Relaxed structures: Pm-3m PrHg(111) on C2/c CaGa4O7(100)

2 cells of PrHg(111) on 1 of CaGa4O7(100), with [10-1] along [001]; the film is strained by +3.9% and −2.7% in the plane and −0.3% along its normal. The learned potential PET-MAD placed the film on the substrate, for up to three pairs of terminations. DFT then relaxed up to 6 Å on each side of the interface, with the rest of the substrate held and the rest of the film rigid, and the same atoms of each slab alone.

The interface (6 Ca, 24 Ga, 12 Hg, 42 O and 12 Pr atoms), relaxed in r2SCAN+rVV10:
96
Lattice="5.6186 0 0 0 9.1174 0 0 0 44.8" pbc="T T F"
O 4.899 3.827 6.918
O 2.088 5.289 6.915
Ga 3.526 0.882 7.614
Ga 3.261 4.104 7.584
Ga 0.452 5.013 7.586
Ga 0.716 8.23 7.611
O 5.291 0.603 7.733
O 2.481 8.51 7.733
O 2.583 2.342 7.79
O 5.388 6.773 7.787
Ca 0.81 2.077 9.251
O 0.503 4.293 9.347
O 3.313 4.824 9.346
Ca 3.62 7.039 9.255
O 2.044 0.62 10.631
O 4.609 2.228 10.622
O 1.799 6.889 10.622
O 4.853 8.497 10.633
Ga 4.151 3.985 10.724
Ga 1.341 5.133 10.725
Ga 3.769 0.753 11.258
Ga 0.96 8.365 11.259
O 2.455 3.979 11.673
O 5.265 5.138 11.673
O 3.735 0.579 13.131
O 0.925 8.538 13.131
Ga 2.346 3.775 13.54
Ga 5.156 5.342 13.54
Ga 2.084 0.574 14.038
Ga 4.893 8.544 14.038
O 1.491 2.276 14.127
O 4.074 3.959 14.125
O 1.265 5.158 14.125
O 4.3 6.841 14.127
O 5.341 0.341 15.567
Ca 5.341 2.686 15.567
Ca 2.531 6.432 15.567
O 2.531 8.776 15.567
O 3.572 2.276 17.007
O 0.989 3.959 17.01
O 3.798 5.158 17.01
O 0.763 6.841 17.007
Ga 2.979 0.574 17.096
Ga 0.17 8.544 17.096
Ga 2.717 3.775 17.595
Ga 5.526 5.342 17.595
O 1.329 0.579 18.003
O 4.138 8.538 18.003
O 2.633 3.94 19.464
O 5.431 5.176 19.466
Ga 1.197 0.81 19.848
Ga 4 8.292 19.849
O 0.397 2.32 20.445
Ga 0.967 4.028 20.36
Ga 3.774 5.082 20.394
O 2.85 0.455 20.548
O 3.197 6.791 20.462
O 0.037 8.655 20.546
Ca 4.288 1.728 21.814
Ca 1.436 7.355 21.83
O 4.389 4.209 21.888
O 1.579 4.894 21.858
Ga 1.931 3.866 23.349
Ga 4.742 5.209 23.413
O 2.659 2.174 23.486
O 5.444 6.905 23.517
O 5.411 0.869 23.653
O 2.524 8.239 23.7
O 0.362 4.119 24.346
O 3.133 4.916 24.335
Ga 1.613 0.738 24.388
Ga 4.431 8.343 24.575
Pr 4.46 2.477 25.329
Pr 1.664 6.597 25.346
Hg 1.664 0.892 26.991
Hg 4.472 5.408 27.126
Pr 4.495 8.478 27.759
Pr 1.639 3.898 28.084
Hg 1.703 7.037 28.736
Hg 4.449 2.447 28.866
Pr 1.66 0.902 30.162
Pr 4.473 5.519 30.255
Hg 1.657 4.002 31.153
Hg 4.466 8.561 31.153
Pr 4.466 2.483 32.254
Pr 1.657 7.041 32.254
Hg 1.658 1.002 33.439
Hg 4.467 5.561 33.439
Pr 1.659 4.092 34.486
Pr 4.469 8.65 34.486
Hg 4.471 2.618 35.737
Hg 1.662 7.176 35.737
Pr 1.663 1.144 36.795
Pr 4.473 5.703 36.795
Hg 1.661 4.294 37.663
Hg 4.471 8.852 37.663

The strained slab of Pm-3m PrHg(111) alone (12 Hg and 12 Pr atoms), relaxed in r2SCAN+rVV10:
24
Lattice="5.6186 0 0 0 9.1174 0 0 0 25.6" pbc="T T F"
Pr 4.472 2.234 7.094
Pr 1.678 6.782 7.094
Hg 1.667 0.757 7.772
Hg 4.49 5.32 7.793
Pr 1.671 3.795 9.101
Pr 4.476 8.359 9.094
Hg 4.482 2.33 10.178
Hg 1.667 6.893 10.18
Pr 1.673 0.879 11.2
Pr 4.479 5.438 11.204
Hg 1.672 4.012 12.302
Hg 4.481 8.571 12.302
Pr 4.481 2.493 13.404
Pr 1.672 7.051 13.404
Hg 1.673 1.012 14.589
Hg 4.483 5.571 14.589
Pr 1.675 4.101 15.636
Pr 4.484 8.66 15.636
Hg 4.486 2.628 16.887
Hg 1.677 7.186 16.887
Pr 1.679 1.154 17.945
Pr 4.488 5.713 17.945
Hg 1.677 4.303 18.812
Hg 4.486 8.862 18.812

The interface (6 Ca, 24 Ga, 12 Hg, 42 O and 12 Pr atoms), relaxed in r2SCAN+rVV10:
96
Lattice="5.6186 0 0 0 9.1174 0 0 0 44.8" pbc="T T F"
O 4.899 3.827 6.827
O 2.088 5.289 6.825
Ga 3.526 0.882 7.523
Ga 3.261 4.104 7.493
Ga 0.452 5.013 7.495
Ga 0.716 8.23 7.521
O 5.291 0.603 7.642
O 2.481 8.51 7.643
O 2.583 2.342 7.699
O 5.388 6.773 7.696
Ca 0.81 2.077 9.16
Ca 3.62 7.039 9.164
O 0.503 4.293 9.257
O 3.313 4.824 9.256
O 2.044 0.62 10.54
O 4.609 2.228 10.532
O 1.799 6.889 10.532
O 4.853 8.497 10.542
Ga 4.151 3.985 10.633
Ga 1.341 5.133 10.634
Ga 3.769 0.753 11.168
Ga 0.96 8.365 11.168
O 2.455 3.979 11.583
O 5.265 5.138 11.583
O 3.735 0.579 13.041
O 0.925 8.538 13.041
Ga 2.346 3.775 13.449
Ga 5.156 5.342 13.449
Ga 2.084 0.574 13.948
Ga 4.893 8.544 13.948
O 1.491 2.276 14.037
O 4.074 3.959 14.034
O 1.265 5.158 14.034
O 4.3 6.841 14.037
O 5.341 0.341 15.477
Ca 5.341 2.686 15.477
Ca 2.531 6.432 15.477
O 2.531 8.776 15.477
O 3.572 2.276 16.917
O 0.989 3.959 16.919
O 3.798 5.158 16.919
O 0.763 6.841 16.917
Ga 2.979 0.574 17.006
Ga 0.17 8.544 17.006
Ga 2.717 3.775 17.504
Ga 5.526 5.342 17.504
O 1.329 0.579 17.913
O 4.138 8.538 17.913
O 2.616 3.919 19.374
O 5.436 5.163 19.373
Ga 1.19 0.827 19.756
Ga 4.006 8.282 19.752
Ga 0.96 4.025 20.294
Ga 3.774 5.056 20.272
O 0.398 2.313 20.415
O 3.218 6.77 20.36
O 2.822 0.406 20.489
O 0.015 8.694 20.486
Ca 1.518 7.457 21.72
Ca 4.276 1.655 21.787
O 4.399 4.167 21.764
O 1.594 4.905 21.786
Ga 4.796 5.257 23.194
Ga 1.973 3.861 23.26
O 5.462 6.959 23.306
O 2.623 2.166 23.479
O 2.618 8.225 23.63
O 5.318 0.897 23.77
O 3.262 4.878 24.231
O 0.424 4.297 24.254
Ga 4.443 8.335 24.376
Ga 1.625 0.727 24.662
Pr 1.662 6.49 25.109
Pr 4.427 2.705 25.182
Hg 4.551 7.738 26.939
Hg 1.733 3.622 27.27
Pr 1.791 0.541 27.991
Hg 4.607 1.903 28.155
Hg 1.684 6.516 28.191
Pr 4.498 5.123 28.815
Hg 4.552 8.291 30.078
Hg 1.701 3.597 30.335
Pr 4.526 2.212 31.259
Pr 1.716 6.771 31.259
Hg 1.716 0.692 32.36
Hg 4.526 5.251 32.36
Pr 1.726 3.801 33.486
Pr 4.535 8.36 33.486
Hg 4.537 2.326 34.699
Hg 1.728 6.885 34.699
Pr 1.729 0.883 35.786
Pr 4.539 5.442 35.786
Hg 1.73 3.966 37.087
Hg 4.539 8.525 37.087
Pr 4.548 2.517 37.897
Pr 1.739 7.076 37.897

The strained slab of Pm-3m PrHg(111) alone (12 Hg and 12 Pr atoms), relaxed in r2SCAN+rVV10:
24
Lattice="5.6186 0 0 0 9.1174 0 0 0 25.6" pbc="T T F"
Hg 1.708 0.396 6.983
Hg 4.518 4.955 6.984
Pr 1.709 3.527 7.815
Pr 4.518 8.086 7.815
Hg 4.519 2.044 8.826
Hg 1.708 6.601 8.824
Pr 1.708 0.555 10.073
Pr 4.517 5.115 10.073
Hg 1.708 3.645 11.03
Hg 4.518 8.205 11.031
Pr 4.519 2.145 12.181
Pr 1.71 6.704 12.181
Hg 1.71 0.625 13.282
Hg 4.519 5.184 13.282
Pr 1.719 3.734 14.408
Pr 4.528 8.293 14.408
Hg 4.531 2.259 15.62
Hg 1.721 6.818 15.62
Pr 1.723 0.816 16.708
Pr 4.532 5.375 16.708
Hg 1.724 3.9 18.009
Hg 4.533 8.458 18.009
Pr 4.541 2.45 18.819
Pr 1.732 7.009 18.819

The interface (6 Ca, 24 Ga, 12 Hg, 42 O and 12 Pr atoms), relaxed in r2SCAN+rVV10:
96
Lattice="5.6186 0 0 0 9.1174 0 0 0 44.8" pbc="T T F"
O 3.835 8.903 6.505
Ca 4.753 6.83 7.062
O 3.678 4.707 7.236
O 0.182 2.348 7.387
Ga 4.892 0.861 7.592
O 0.648 5.308 7.556
Ga 2.456 8.761 7.801
Ga 5.137 3.899 7.975
Ga 2.317 5.393 8.197
O 2.942 7.108 8.349
O 0.604 8.671 8.263
O 3.365 1.004 8.715
O 4.898 3.959 9.89
O 2.071 4.842 9.948
Ga 0.663 8.317 10.242
Ga 3.474 0.793 10.537
Ga 0.449 5.078 10.835
O 5.458 6.786 10.791
Ga 3.323 3.913 10.905
O 5.229 0.526 10.952
O 2.338 8.521 10.956
O 2.788 2.259 11.325
Ca 0.849 1.873 12.404
O 0.849 4.217 12.404
O 3.658 4.9 12.404
Ca 3.658 7.244 12.404
O 2.116 0.599 13.846
O 4.699 2.282 13.844
O 1.89 6.835 13.844
O 4.925 8.518 13.846
Ga 4.106 3.985 13.933
Ga 1.296 5.132 13.933
Ga 3.844 0.783 14.432
Ga 1.034 8.334 14.432
O 2.455 3.979 14.84
O 5.265 5.138 14.84
O 3.735 0.579 16.298
O 0.925 8.538 16.298
Ga 2.346 3.775 16.706
Ga 5.156 5.342 16.706
Ga 2.084 0.574 17.205
Ga 4.893 8.544 17.205
O 1.491 2.276 17.294
O 4.074 3.959 17.291
O 1.265 5.158 17.291
O 4.3 6.841 17.294
O 5.341 0.341 18.734
Ca 5.341 2.686 18.734
Ca 2.531 6.432 18.734
O 2.531 8.776 18.734
O 3.533 2.231 20.09
O 3.898 5.136 20.144
O 1.069 3.95 20.205
O 0.767 6.868 20.237
Ga 2.823 0.599 20.269
Ga 0.072 8.53 20.254
Ga 2.821 3.774 20.754
Ga 5.595 5.317 20.808
O 4.005 8.532 21.109
O 1.206 0.52 21.28
O 2.918 3.696 22.603
O 0.086 5.143 22.672
Ga 3.684 8.014 22.832
Ga 0.884 0.651 23.155
O 3.139 6.383 23.341
Ga 1.279 3.862 23.367
O 5.214 8.538 23.746
O 0.459 2.283 23.788
O 2.376 8.921 23.825
Ga 4.01 4.783 23.91
Ca 1.038 6.756 24.218
O 1.565 4.656 25.034
Pr 3.652 8.742 25.892
Pr 0.107 3.104 26.118
Pr 2.904 5.219 27.002
Hg 0.093 6.599 27.313
Hg 2.955 2.116 27.393
Pr 0.481 0.361 28.504
Hg 3.225 7.862 29.213
Hg 0.583 3.602 29.281
Pr 3.316 2.246 30.436
Pr 0.397 6.502 30.495
Hg 0.405 0.637 31.518
Hg 3.215 5.196 31.518
Pr 0.405 3.676 32.62
Pr 3.215 8.235 32.62
Hg 3.216 2.196 33.805
Hg 0.407 6.754 33.805
Pr 0.408 0.726 34.852
Pr 3.217 5.285 34.852
Hg 0.411 3.811 36.103
Hg 3.22 8.37 36.103
Pr 3.221 2.337 37.161
Pr 0.412 6.896 37.161
Hg 0.41 0.928 38.029
Hg 3.219 5.487 38.029
